Relaxed point defects in Ca3Al2Cu2S2O5 (I4/mmm)

Each is one defect in a periodic cell, named by the atoms that it adds and removes. Nearby atoms may have rearranged, and its site needn't be the most stable one. Unless it was free, the lattice is the bulk crystal's, which may come from another functional.

Al in place of one O atom (Al19Ca27Cu18O44S18, charge -2, atomic moments summing to 0.4 μB), relaxed in r2SCAN:
126
Lattice="11.1223 0 0 0 11.1223 0 5.5612 5.5612 12.7978" pbc="T T T"
O 3.684 0.001 0
O 7.288 0.001 0
Al 10.906 0.003 0.004
Ca 1.837 5.562 0.004
Ca 5.523 5.56 -0.001
O 3.806 7.307 0
O 7.282 7.266 -0.001
O 0.014 7.476 0.002
Ca 9.089 9.036 0.002
Ca 1.932 9.228 0.001
Ca 5.559 9.329 0.004
Al 3.73 3.728 1.772
Al 11.132 3.67 1.803
Al 7.365 3.754 1.78
Al 3.731 7.391 1.774
Al 7.364 7.365 1.781
Al 11.133 7.448 1.806
Al 3.685 11.121 1.817
Al 7.468 11.122 1.795
O 3.726 1.874 1.992
O 7.399 1.892 1.967
O 1.88 3.728 2.004
O 9.241 3.742 1.97
O 11.129 5.561 2.046
O 1.882 7.392 2.006
O 9.239 7.377 1.97
O 3.732 9.245 1.992
O 7.394 9.227 1.965
O 5.55 3.721 2.136
O 3.719 5.559 2.118
O 5.55 7.396 2.141
O 5.559 11.122 2.112
O 7.386 5.559 2.167
Al 11.143 11.111 2.254
O 11.13 1.944 2.434
O 11.129 9.17 2.445
O 1.956 11.116 2.455
O 9.148 11.116 2.549
Ca 5.567 1.847 3.518
Ca 1.852 5.559 3.514
Ca 9.275 5.559 3.511
Ca 5.567 9.274 3.519
Ca 1.926 1.921 3.608
Ca 9.201 1.932 3.603
Ca 5.544 5.558 3.589
Ca 1.929 9.195 3.615
Ca 9.198 9.184 3.61
S 3.715 3.712 4.92
S 7.403 3.71 4.917
S 11.117 3.743 4.911
S 3.713 7.408 4.923
S 7.404 7.408 4.92
S 11.116 7.372 4.922
S 3.746 11.127 4.944
S 7.363 11.126 4.959
S 11.132 11.122 4.978
Cu 5.555 3.679 6.435
Cu 9.27 3.707 6.386
Cu 12.973 3.7 6.385
Cu 3.683 5.557 6.438
Cu 7.435 5.556 6.428
Cu 11.12 5.552 6.382
Cu 5.554 7.444 6.434
Cu 9.268 7.41 6.396
Cu 12.975 7.42 6.397
Cu 11.124 9.242 6.363
Cu 3.706 9.275 6.399
Cu 7.413 9.266 6.403
Cu 5.559 11.134 6.418
Cu 9.248 11.127 6.358
Cu 12.997 11.129 6.373
Cu 3.709 12.979 6.411
Cu 7.411 12.984 6.414
Cu 11.123 13.006 6.362
S 5.568 5.563 7.819
S 12.925 5.558 7.839
S 9.307 5.558 7.856
S 5.557 9.312 7.876
S 9.276 9.275 7.874
S 12.967 9.276 7.881
S 5.558 12.943 7.888
S 9.277 12.973 7.876
S 12.966 12.974 7.882
Ca 7.487 7.487 9.184
Ca 14.76 7.5 9.186
Ca 11.103 11.126 9.208
Ca 7.485 14.765 9.191
Ca 14.762 14.753 9.194
Ca 11.127 7.41 9.278
Ca 7.414 11.126 9.283
Ca 14.837 11.126 9.286
Ca 11.127 14.838 9.279
O 7.518 5.568 10.344
O 14.713 5.567 10.252
O 5.565 7.513 10.356
O 5.565 14.74 10.367
Al 5.573 5.572 10.549
O 12.946 11.125 10.629
O 11.123 5.562 10.685
O 11.112 9.288 10.658
O 9.279 11.124 10.679
O 11.112 12.963 10.659
O 9.294 7.438 10.807
O 12.958 7.457 10.829
O 7.443 9.289 10.788
O 14.801 9.311 10.826
O 5.569 11.124 10.752
O 14.801 12.938 10.83
O 7.442 12.96 10.791
O 9.289 14.81 10.806
O 12.962 14.792 10.829
Al 9.246 5.563 10.98
Al 13.029 5.562 11.002
Al 5.572 9.238 10.992
Al 9.292 9.292 11.023
Al 12.925 9.32 11.014
Al 12.926 12.93 11.016
Al 5.572 13.014 10.995
Al 9.292 12.956 11.025
Ca 11.118 7.353 12.795
Ca 7.488 7.45 12.794
Ca 14.647 7.651 12.789
O 5.574 9.211 12.796
O 9.365 9.375 12.796
O 12.846 9.42 12.796
Ca 14.882 11.123 12.794

Al in place of one S atom (Al19Ca27Cu18O45S17, charge +1), loosely relaxed in r2SCAN:
126
Lattice="11.1223 0 0 0 11.1223 0 5.5612 5.5612 12.7978" pbc="T T T"
Ca 1.833 1.831 0.014
Ca 9.288 1.828 0.012
Ca 1.829 9.288 0.012
Ca 9.291 9.29 0.012
O 11.117 11.121 0.034
Al 3.722 3.72 1.748
Al 7.399 3.721 1.747
Al 3.721 7.399 1.746
Al 7.399 7.398 1.747
Al 11.122 3.747 1.757
Al 11.121 7.372 1.755
Al 3.748 11.121 1.756
Al 7.374 11.121 1.758
Al 11.121 11.119 1.841
O 3.727 1.861 2.029
O 7.398 1.862 2.027
O 11.12 1.891 1.973
O 1.862 3.725 2.028
O 5.56 3.714 2.046
O 9.259 3.722 2.026
O 3.717 5.56 2.044
O 7.406 5.56 2.047
O 1.862 7.394 2.026
O 5.56 7.404 2.047
O 9.258 7.394 2.029
O 11.122 9.225 1.976
O 3.726 9.259 2.026
O 7.396 9.257 2.028
O 1.893 11.12 1.968
O 9.228 11.122 1.98
O 11.121 5.56 2.186
O 5.561 11.121 2.184
Ca 1.893 1.891 3.424
Ca 9.229 1.891 3.431
Ca 1.893 9.229 3.424
Ca 9.229 9.23 3.427
Ca 5.561 1.884 3.519
Ca 1.886 5.558 3.518
Ca 5.56 5.559 3.512
Ca 9.235 5.557 3.52
Ca 5.56 9.234 3.519
S 3.703 3.703 4.907
S 7.416 3.702 4.906
S 3.702 7.415 4.905
S 7.415 7.414 4.905
S 11.119 3.578 4.977
S 11.12 7.543 4.974
S 3.576 11.119 4.976
S 7.541 11.12 4.974
Al 11.121 11.121 4.959
Cu 11.122 5.562 6.334
Cu 5.562 11.122 6.335
Cu 5.558 3.719 6.404
Cu 9.251 3.727 6.408
Cu 12.988 3.725 6.408
Cu 3.72 5.557 6.404
Cu 7.397 5.556 6.402
Cu 5.557 7.396 6.402
Cu 9.249 7.392 6.405
Cu 12.989 7.392 6.407
Cu 7.392 9.25 6.404
Cu 3.729 9.251 6.406
Cu 3.726 12.988 6.408
Cu 7.393 12.988 6.409
Cu 11.122 9.326 6.536
Cu 9.329 11.124 6.532
Cu 12.911 11.12 6.538
Cu 11.12 12.91 6.535
S 5.561 5.56 7.917
S 9.266 5.561 7.88
S 12.974 5.56 7.88
S 9.243 9.245 7.929
S 13 9.244 7.93
S 5.561 9.265 7.88
S 5.561 12.974 7.88
S 9.244 12.999 7.933
S 12.997 12.997 7.931
Ca 7.401 7.399 9.299
Ca 11.121 7.402 9.269
Ca 14.842 7.4 9.301
Ca 7.401 11.122 9.269
Ca 11.121 11.122 9.286
Ca 14.841 11.123 9.269
Ca 7.398 14.841 9.298
Ca 11.122 14.839 9.269
Ca 14.842 14.838 9.298
O 11.123 5.559 10.674
O 9.268 7.409 10.735
O 12.972 7.41 10.737
O 7.41 9.269 10.735
O 11.12 9.264 10.729
O 14.832 9.27 10.737
O 5.56 11.121 10.673
O 9.263 11.12 10.73
O 12.978 11.12 10.728
O 7.41 12.974 10.739
O 11.121 12.978 10.728
O 14.832 12.974 10.739
O 9.268 14.833 10.738
O 12.974 14.832 10.739
O 7.418 5.559 10.799
O 14.824 5.557 10.789
O 5.561 7.418 10.796
O 5.559 14.824 10.794
Al 9.286 5.561 11.016
Al 12.959 5.56 11.018
Al 5.56 9.285 11.017
Al 9.263 9.262 10.997
Al 12.979 9.262 10.997
Al 5.56 12.957 11.016
Al 9.263 12.979 10.996
Al 12.978 12.978 10.996
Al 5.559 5.56 11.065
Ca 11.122 7.444 12.737
Ca 7.444 11.121 12.736
Ca 11.122 11.121 12.745
Ca 14.8 11.121 12.738
Ca 11.122 14.797 12.736
O 9.389 5.56 12.787
O 12.859 5.559 12.789
O 9.281 9.28 12.774
O 12.962 9.282 12.773
O 5.56 9.385 12.788
O 5.558 12.856 12.786
O 9.282 12.962 12.773
O 12.962 12.96 12.773

Al in place of one S atom (Al19Ca27Cu18O45S17, charge +3), relaxed in r2SCAN:
126
Lattice="11.1223 0 0 0 11.1223 0 5.5612 5.5612 12.7978" pbc="T T T"
O 3.666 0.002 0.003
O 7.457 0.001 0.004
Ca 5.561 1.856 0.012
O 11.121 3.665 0.003
Ca 1.856 5.561 0.01
Ca 5.562 5.561 -0.001
Ca 9.267 5.561 0.011
O 11.12 7.456 0.004
Ca 5.561 9.267 0.01
O 11.124 11.121 0.033
Al 3.718 3.718 1.739
Al 7.405 3.717 1.74
Al 3.718 7.404 1.739
Al 7.405 7.405 1.739
Al 11.122 3.7 1.772
Al 11.122 7.422 1.773
Al 3.7 11.122 1.773
Al 7.422 11.122 1.773
Al 11.123 11.122 1.8
O 3.721 1.861 2.022
O 7.402 1.86 2.022
O 1.86 3.72 2.02
O 5.561 3.714 2.025
O 9.262 3.72 2.022
O 3.714 5.561 2.026
O 7.408 5.561 2.024
O 1.86 7.401 2.02
O 5.561 7.408 2.025
O 9.262 7.401 2.022
O 3.721 9.262 2.02
O 7.402 9.262 2.021
O 11.122 5.561 2.073
O 5.561 11.122 2.073
O 11.122 1.85 2.164
O 11.122 9.272 2.164
O 1.85 11.122 2.165
O 9.272 11.122 2.163
Ca 1.926 1.925 3.464
Ca 5.561 1.882 3.485
Ca 9.196 1.926 3.465
Ca 1.882 5.561 3.484
Ca 5.562 5.561 3.495
Ca 9.239 5.561 3.485
Ca 1.926 9.196 3.465
Ca 5.562 9.24 3.485
Ca 9.196 9.196 3.465
S 3.717 3.717 4.883
S 7.405 3.716 4.884
S 11.123 3.684 4.931
S 3.716 7.406 4.885
S 7.406 7.406 4.885
S 11.123 7.437 4.933
S 3.685 11.122 4.932
S 7.437 11.123 4.932
Al 11.12 11.123 5.286
Cu 5.559 3.748 6.39
Cu 9.205 3.789 6.391
Cu 13.041 3.787 6.391
Cu 3.749 5.559 6.389
Cu 7.377 5.56 6.389
Cu 11.126 5.56 6.356
Cu 9.206 7.33 6.394
Cu 13.042 7.328 6.396
Cu 5.56 7.377 6.389
Cu 3.79 9.205 6.394
Cu 7.33 9.206 6.392
Cu 5.56 11.126 6.357
Cu 3.787 13.041 6.393
Cu 7.328 13.042 6.393
Cu 11.125 9.101 6.484
Cu 9.098 11.123 6.485
Cu 13.142 11.116 6.483
Cu 11.118 13.145 6.485
S 9.27 9.268 7.814
S 12.976 9.266 7.818
S 9.266 12.976 7.818
S 12.974 12.973 7.814
S 5.563 5.562 7.895
S 9.275 5.56 7.899
S 12.974 5.558 7.899
S 5.561 9.274 7.899
S 5.56 12.973 7.9
Ca 7.391 7.391 9.281
Ca 11.123 7.381 9.311
Ca 14.856 7.39 9.281
Ca 7.381 11.123 9.311
Ca 11.122 11.122 9.289
Ca 14.864 11.123 9.311
Ca 7.391 14.854 9.282
Ca 11.122 14.864 9.311
Ca 14.854 14.855 9.281
O 9.259 7.415 10.719
O 12.986 7.414 10.719
O 7.414 9.26 10.721
O 11.123 9.264 10.693
O 14.831 9.259 10.719
O 9.264 11.122 10.693
O 12.981 11.122 10.694
O 7.414 12.986 10.722
O 11.123 12.981 10.693
O 14.83 12.986 10.719
O 9.259 14.831 10.722
O 12.985 14.831 10.72
O 7.409 5.562 10.76
O 11.122 5.561 10.792
O 14.837 5.562 10.762
O 5.562 7.408 10.761
O 5.561 11.123 10.792
O 5.562 14.836 10.761
Al 5.562 5.561 11.048
Al 9.262 5.562 11.027
Al 12.982 5.562 11.027
Al 5.561 9.263 11.027
Al 9.273 9.273 10.999
Al 12.972 9.273 10.999
Al 5.561 12.982 11.028
Al 9.273 12.971 10.999
Al 12.971 12.971 10.999
Ca 7.432 7.431 12.725
Ca 14.814 7.432 12.727
Ca 7.432 14.813 12.724
Ca 14.814 14.814 12.725
O 9.278 9.278 12.767
O 12.968 9.277 12.767
O 9.279 12.966 12.767
O 12.968 12.968 12.767

Al in place of one S atom (Al19Ca27Cu18O45S17, charge -1, atomic moments summing to 1.1 μB), loosely relaxed in r2SCAN:
126
Lattice="11.1223 0 0 0 11.1223 0 5.5612 5.5612 12.7978" pbc="T T T"
Ca 1.816 1.817 0.105
Ca 9.301 1.818 0.101
Ca 1.817 9.302 0.097
Ca 9.302 9.303 0.105
O 11.118 11.121 0.053
Al 3.729 3.727 1.754
Al 7.394 3.726 1.757
Al 11.119 3.751 1.759
Al 3.727 7.393 1.756
Al 7.392 7.391 1.755
Al 11.124 7.365 1.758
Al 3.753 11.118 1.758
Al 7.365 11.124 1.759
O 11.121 1.904 1.935
O 11.12 9.213 1.934
O 1.905 11.12 1.931
O 9.212 11.119 1.935
Al 11.12 11.119 1.9
O 3.718 1.864 2.015
O 7.402 1.865 2.023
O 1.864 3.717 2.014
O 9.256 3.718 2.026
O 1.865 7.4 2.023
O 9.257 7.401 2.015
O 3.72 9.255 2.024
O 7.402 9.256 2.013
O 5.561 3.711 2.076
O 3.711 5.56 2.078
O 7.411 5.559 2.079
O 5.56 7.408 2.078
O 11.122 5.559 2.153
O 5.559 11.122 2.157
Ca 1.873 1.873 3.481
Ca 5.562 1.87 3.528
Ca 9.243 1.875 3.485
Ca 1.869 5.56 3.528
Ca 5.562 5.56 3.521
Ca 9.252 5.558 3.53
Ca 1.876 9.243 3.482
Ca 9.245 9.246 3.483
Ca 5.559 9.251 3.529
Al 11.118 11.118 4.841
S 3.706 3.706 4.914
S 7.414 3.707 4.922
S 11.122 3.702 4.923
S 3.707 7.413 4.921
S 7.415 7.414 4.918
S 11.122 7.414 4.924
S 3.702 11.122 4.923
S 7.416 11.122 4.925
Cu 5.557 3.711 6.416
Cu 9.28 3.698 6.41
Cu 12.969 3.695 6.41
Cu 3.712 5.556 6.416
Cu 7.41 5.559 6.418
Cu 11.126 5.557 6.381
Cu 5.559 7.409 6.418
Cu 9.277 7.42 6.412
Cu 12.97 7.419 6.412
Cu 3.7 9.279 6.409
Cu 7.421 9.277 6.412
Cu 11.121 9.317 6.408
Cu 5.558 11.125 6.38
Cu 9.318 11.121 6.407
Cu 12.919 11.12 6.408
Cu 11.12 12.917 6.407
Cu 3.697 12.97 6.411
Cu 7.42 12.97 6.413
S 5.562 5.56 7.926
S 9.256 5.559 7.897
S 12.988 5.558 7.897
S 9.234 9.234 7.947
S 13.005 9.236 7.942
S 5.561 9.257 7.897
S 5.56 12.987 7.898
S 9.237 13.005 7.943
S 13.005 13.005 7.947
Ca 11.12 11.12 9.209
Ca 7.408 7.406 9.316
Ca 11.119 7.412 9.252
Ca 14.836 7.405 9.31
Ca 7.413 11.119 9.253
Ca 14.829 11.123 9.253
Ca 7.405 14.836 9.31
Ca 11.122 14.828 9.252
Ca 14.834 14.834 9.316
O 11.122 5.559 10.66
O 12.963 7.413 10.747
O 11.122 9.273 10.725
O 14.829 9.277 10.745
O 5.56 11.121 10.662
O 9.273 11.12 10.722
O 12.968 11.119 10.721
O 7.412 12.965 10.747
O 11.12 12.968 10.723
O 9.278 14.828 10.748
O 7.42 5.559 10.801
O 14.822 5.56 10.796
O 5.56 7.419 10.797
O 9.278 7.412 10.756
O 7.412 9.277 10.756
O 14.829 12.964 10.756
O 5.56 14.823 10.798
O 12.963 14.828 10.759
Al 9.284 5.558 11.018
Al 12.959 5.561 11.017
Al 5.558 9.283 11.017
Al 9.263 9.263 10.996
Al 12.98 9.262 10.994
Al 5.561 12.958 11.017
Al 9.262 12.978 10.994
Al 12.978 12.977 10.997
Al 5.559 5.56 11.082
Ca 11.121 11.12 12.64
Ca 11.118 7.438 12.726
Ca 7.438 11.117 12.732
Ca 14.806 11.124 12.731
Ca 11.124 14.804 12.726
O 12.838 5.57 12.786
O 9.309 9.31 12.777
O 12.943 9.302 12.778
O 16.673 9.4 12.786
O 5.568 12.839 12.785
O 9.302 12.938 12.777
O 12.932 12.928 12.779
O 9.407 16.675 12.785

Al in place of one S atom (Al19Ca27Cu18O45S17, charge -3), relaxed in r2SCAN:
126
Lattice="11.1223 0 0 0 11.1223 0 5.5612 5.5612 12.7978" pbc="T T T"
Ca 1.824 1.825 0.132
Ca 9.3 1.825 0.134
Ca 1.824 9.3 0.132
Ca 9.299 9.3 0.133
O 11.124 11.121 0.065
Al 3.736 3.735 1.756
Al 7.388 3.734 1.756
Al 11.122 3.759 1.763
Al 3.735 7.387 1.756
Al 7.388 7.387 1.756
Al 11.123 7.364 1.763
Al 3.759 11.122 1.763
Al 7.364 11.123 1.763
O 11.124 1.921 1.915
O 11.124 9.202 1.917
O 1.922 11.122 1.916
O 9.203 11.123 1.916
Al 11.124 11.123 1.939
O 3.726 1.872 2.005
O 7.398 1.872 2.007
O 1.872 3.726 2.004
O 9.251 3.725 2.006
O 1.872 7.397 2.005
O 9.25 7.397 2.006
O 3.726 9.25 2.004
O 7.398 9.251 2.005
O 5.562 3.714 2.095
O 3.715 5.561 2.096
O 7.408 5.561 2.095
O 11.124 5.562 2.127
O 5.562 7.408 2.095
O 5.562 11.122 2.126
Ca 1.864 1.864 3.516
Ca 5.561 1.862 3.538
Ca 9.26 1.862 3.519
Ca 1.863 5.561 3.539
Ca 5.562 5.562 3.537
Ca 9.259 5.562 3.538
Ca 1.864 9.259 3.518
Ca 5.562 9.258 3.538
Ca 9.259 9.259 3.519
Al 11.118 11.125 4.75
S 3.705 3.705 4.937
S 7.413 3.705 4.937
S 11.118 3.803 4.88
S 11.119 7.321 4.881
S 3.705 7.413 4.937
S 7.413 7.413 4.937
S 3.803 11.119 4.88
S 7.322 11.119 4.881
Cu 11.124 9.303 6.178
Cu 9.3 11.128 6.18
Cu 12.944 11.127 6.174
Cu 11.124 12.947 6.174
Cu 9.31 3.646 6.429
Cu 12.926 3.648 6.425
Cu 5.556 3.694 6.422
Cu 3.694 5.556 6.423
Cu 7.424 5.557 6.424
Cu 11.117 5.559 6.447
Cu 5.557 7.424 6.424
Cu 9.31 7.475 6.426
Cu 12.924 7.475 6.423
Cu 3.646 9.31 6.428
Cu 7.476 9.311 6.426
Cu 5.559 11.116 6.447
Cu 3.649 12.927 6.425
Cu 7.474 12.925 6.423
S 5.561 5.56 7.935
S 9.246 5.562 7.913
S 12.995 5.561 7.91
S 5.563 9.246 7.913
S 5.563 12.995 7.91
S 9.221 9.22 8.01
S 13.026 9.219 8.01
S 9.22 13.024 8.011
S 13.025 13.024 8.008
Ca 11.124 11.123 9.107
Ca 11.123 7.432 9.241
Ca 7.431 11.122 9.242
Ca 14.814 11.122 9.241
Ca 11.122 14.814 9.242
Ca 7.415 7.416 9.322
Ca 14.83 7.415 9.32
Ca 7.416 14.83 9.321
Ca 14.83 14.83 9.32
O 11.123 5.562 10.646
O 5.561 11.123 10.646
O 11.123 9.28 10.718
O 9.28 11.123 10.716
O 12.967 11.123 10.718
O 11.123 12.966 10.717
O 7.423 5.562 10.803
O 14.823 5.562 10.804
O 5.562 7.422 10.805
O 9.283 7.413 10.779
O 12.964 7.412 10.779
O 7.413 9.283 10.78
O 14.834 9.282 10.778
O 7.413 12.963 10.779
O 14.833 12.963 10.777
O 5.562 14.823 10.803
O 9.282 14.833 10.779
O 12.963 14.833 10.777
Al 9.289 5.562 11.022
Al 12.956 5.561 11.022
Al 5.562 9.289 11.022
Al 9.267 9.267 10.982
Al 12.98 9.266 10.981
Al 5.562 12.957 11.022
Al 9.266 12.98 10.982
Al 12.979 12.98 10.982
Al 5.562 5.561 11.095
Ca 11.124 11.123 12.565
Ca 11.123 7.44 12.739
Ca 7.44 11.123 12.741
Ca 14.806 11.123 12.739
Ca 11.123 14.806 12.74
O 9.414 5.562 12.787
O 12.83 5.562 12.787
O 9.329 9.329 12.775
O 12.919 9.327 12.774
O 5.561 9.415 12.787
O 5.561 12.831 12.787
O 9.329 12.917 12.774
O 12.919 12.919 12.774

Al in place of one S atom (Al19Ca27Cu18O45S17, charge +2, atomic moments summing to 0.5 μB), loosely relaxed in r2SCAN:
126
Lattice="11.1223 0 0 0 11.1223 0 5.5612 5.5612 12.7978" pbc="T T T"
O 11.122 11.124 0.022
Al 3.719 3.719 1.743
Al 7.404 3.718 1.743
Al 3.718 7.403 1.742
Al 7.403 7.403 1.744
Al 11.122 3.714 1.763
Al 11.122 7.407 1.762
Al 3.715 11.122 1.762
Al 7.409 11.122 1.763
Al 11.123 11.122 1.801
O 3.725 1.862 2.027
O 7.399 1.861 2.027
O 1.862 3.724 2.026
O 5.561 3.715 2.033
O 9.26 3.724 2.027
O 3.716 5.561 2.034
O 7.407 5.56 2.032
O 1.861 7.398 2.025
O 5.561 7.406 2.033
O 9.26 7.397 2.029
O 3.724 9.261 2.025
O 7.399 9.26 2.027
O 11.122 1.866 2.086
O 11.122 5.561 2.106
O 11.122 9.255 2.082
O 1.867 11.122 2.083
O 5.562 11.122 2.106
O 9.257 11.121 2.085
Ca 1.91 1.91 3.447
Ca 9.211 1.911 3.449
Ca 1.911 9.211 3.447
Ca 9.212 9.211 3.449
Ca 5.562 1.879 3.502
Ca 1.878 5.561 3.501
Ca 5.562 5.56 3.506
Ca 9.243 5.56 3.503
Ca 5.561 9.243 3.501
S 3.71 3.711 4.89
S 7.411 3.71 4.89
S 3.71 7.411 4.888
S 7.412 7.412 4.89
S 11.12 3.633 4.959
S 11.122 7.494 4.959
S 3.632 11.121 4.958
S 7.493 11.122 4.96
Al 11.123 11.121 5.107
Cu 11.123 5.564 6.343
Cu 5.562 11.124 6.343
Cu 5.559 3.73 6.393
Cu 9.229 3.759 6.396
Cu 13.012 3.756 6.396
Cu 3.73 5.558 6.393
Cu 7.39 5.559 6.392
Cu 5.56 7.39 6.392
Cu 9.229 7.367 6.398
Cu 13.015 7.363 6.398
Cu 3.761 9.228 6.395
Cu 7.368 9.231 6.396
Cu 3.757 13.014 6.398
Cu 7.365 13.014 6.398
Cu 11.126 9.233 6.513
Cu 9.236 11.127 6.511
Cu 13.013 11.123 6.509
Cu 11.121 13.011 6.506
S 5.562 5.561 7.899
S 9.27 5.562 7.886
S 12.974 5.56 7.887
S 5.564 9.27 7.886
S 9.256 9.258 7.877
S 12.991 9.257 7.875
S 5.562 12.974 7.887
S 9.256 12.992 7.878
S 12.988 12.989 7.876
Ca 7.399 7.399 9.279
Ca 11.122 7.392 9.297
Ca 14.847 7.398 9.28
Ca 7.393 11.123 9.297
Ca 11.121 11.122 9.294
Ca 14.852 11.123 9.298
Ca 7.398 14.847 9.279
Ca 14.846 14.846 9.28
Ca 11.122 14.853 9.297
O 11.123 5.561 10.745
O 9.258 7.412 10.73
O 12.985 7.412 10.729
O 7.412 9.26 10.731
O 11.122 9.263 10.712
O 14.832 9.259 10.73
O 5.561 11.122 10.745
O 9.262 11.122 10.712
O 12.981 11.122 10.713
O 7.411 12.986 10.732
O 11.122 12.982 10.712
O 14.831 12.986 10.729
O 9.258 14.832 10.733
O 12.985 14.832 10.731
O 7.413 5.562 10.77
O 14.833 5.561 10.769
O 5.562 7.413 10.768
O 5.562 14.833 10.77
Al 5.561 5.562 11.042
Al 9.275 5.561 11.018
Al 12.971 5.561 11.019
Al 5.561 9.274 11.019
Al 9.271 9.271 10.998
Al 12.973 9.27 10.998
Al 5.56 12.97 11.018
Al 9.27 12.973 10.997
Al 12.973 12.973 10.999
Ca 7.42 7.419 12.734
Ca 14.825 7.42 12.734
Ca 7.42 14.825 12.733
Ca 14.825 14.825 12.734
O 9.284 5.564 12.792
O 12.963 5.562 12.793
Ca 11.122 7.428 12.794
O 5.56 9.281 12.793
O 9.278 9.278 12.771
O 12.967 9.277 12.771
Ca 7.428 11.122 12.791
Ca 11.123 11.122 12.787
Ca 14.817 11.122 12.793
O 5.558 12.96 12.792
O 9.279 12.965 12.77
O 12.968 12.967 12.772
Ca 11.123 14.817 12.791

Al in place of one S atom (Al19Ca27Cu18O45S17, charge -2, atomic moments summing to 0.5 μB), relaxed in r2SCAN:
126
Lattice="11.1223 0 0 0 11.1223 0 5.5612 5.5612 12.7978" pbc="T T T"
Ca 1.825 1.825 0.124
Ca 9.301 1.823 0.12
Ca 1.822 9.301 0.117
Ca 9.298 9.299 0.124
O 11.123 11.122 0.059
Al 3.735 3.734 1.752
Al 7.391 3.731 1.757
Al 11.12 3.756 1.759
Al 3.732 7.39 1.757
Al 7.389 7.388 1.751
Al 11.125 7.366 1.759
Al 3.756 11.12 1.759
Al 7.366 11.125 1.759
O 11.122 1.914 1.925
O 11.124 9.208 1.925
O 1.914 11.121 1.925
O 9.208 11.123 1.925
Al 11.123 11.122 1.923
O 3.723 1.869 2
O 7.402 1.869 2.018
O 1.868 3.723 1.999
O 9.253 3.72 2.018
O 1.869 7.4 2.015
O 9.254 7.398 2
O 3.721 9.253 2.016
O 7.399 9.255 1.999
O 5.563 3.712 2.087
O 3.713 5.562 2.087
O 7.411 5.561 2.086
O 11.123 5.561 2.134
O 5.561 7.41 2.087
O 5.561 11.123 2.134
Ca 1.871 1.871 3.507
Ca 5.561 1.864 3.531
Ca 9.257 1.865 3.497
Ca 1.864 5.561 3.531
Ca 5.562 5.562 3.526
Ca 9.259 5.561 3.531
Ca 9.25 9.25 3.506
Ca 1.866 9.256 3.496
Ca 5.561 9.259 3.531
Al 11.122 11.121 4.797
S 3.711 3.711 4.919
S 7.42 3.703 4.926
S 11.122 3.757 4.901
S 3.703 7.42 4.926
S 7.411 7.412 4.924
S 11.122 7.36 4.898
S 3.757 11.122 4.902
S 7.36 11.122 4.898
Cu 11.037 9.301 6.285
Cu 9.303 11.038 6.286
Cu 12.938 11.198 6.292
Cu 11.198 12.937 6.292
Cu 5.568 3.707 6.417
Cu 9.306 3.653 6.42
Cu 12.975 3.7 6.422
Cu 3.707 5.568 6.416
Cu 7.418 5.551 6.42
Cu 11.124 5.555 6.423
Cu 5.551 7.418 6.42
Cu 9.276 7.418 6.424
Cu 12.933 7.466 6.413
Cu 3.653 9.306 6.419
Cu 7.419 9.277 6.423
Cu 5.556 11.124 6.423
Cu 7.467 12.933 6.413
Cu 3.701 12.975 6.422
S 9.254 5.546 7.91
S 5.562 5.562 7.93
S 12.995 5.575 7.908
S 5.546 9.253 7.91
S 12.984 9.256 7.933
S 5.576 12.995 7.908
S 9.257 12.984 7.935
S 9.199 9.198 8.007
S 13.045 13.045 8.008
Ca 11.119 7.425 9.245
Ca 7.424 11.118 9.246
Ca 11.122 11.121 9.15
Ca 14.82 11.127 9.245
Ca 11.127 14.82 9.246
Ca 7.407 7.407 9.326
Ca 14.829 7.417 9.308
Ca 7.417 14.828 9.309
Ca 14.839 14.839 9.324
O 11.123 5.562 10.654
O 11.124 9.279 10.717
O 5.561 11.123 10.654
O 9.279 11.123 10.716
O 12.966 11.122 10.718
O 11.122 12.966 10.716
O 7.423 5.558 10.801
O 14.823 5.566 10.801
O 5.558 7.422 10.801
O 9.281 7.411 10.778
O 12.963 7.418 10.751
O 7.411 9.281 10.778
O 14.827 9.283 10.75
O 7.418 12.963 10.753
O 14.835 12.965 10.776
O 5.565 14.823 10.801
O 9.283 14.827 10.752
O 12.965 14.835 10.777
Al 9.287 5.557 11.019
Al 12.959 5.566 11.018
Al 5.557 9.287 11.018
Al 9.264 9.264 10.985
Al 12.979 9.266 10.989
Al 5.566 12.959 11.018
Al 9.266 12.979 10.99
Al 12.981 12.982 10.985
Al 5.561 5.561 11.089
Ca 11.123 11.122 12.586
Ca 11.116 7.438 12.733
Ca 7.438 11.116 12.734
Ca 14.807 11.13 12.732
Ca 11.13 14.807 12.734
O 12.839 5.578 12.785
O 9.326 9.326 12.773
O 12.931 9.314 12.776
O 16.667 9.406 12.785
O 5.575 12.839 12.785
O 9.317 12.929 12.776
O 12.921 12.921 12.772
O 9.406 16.669 12.785
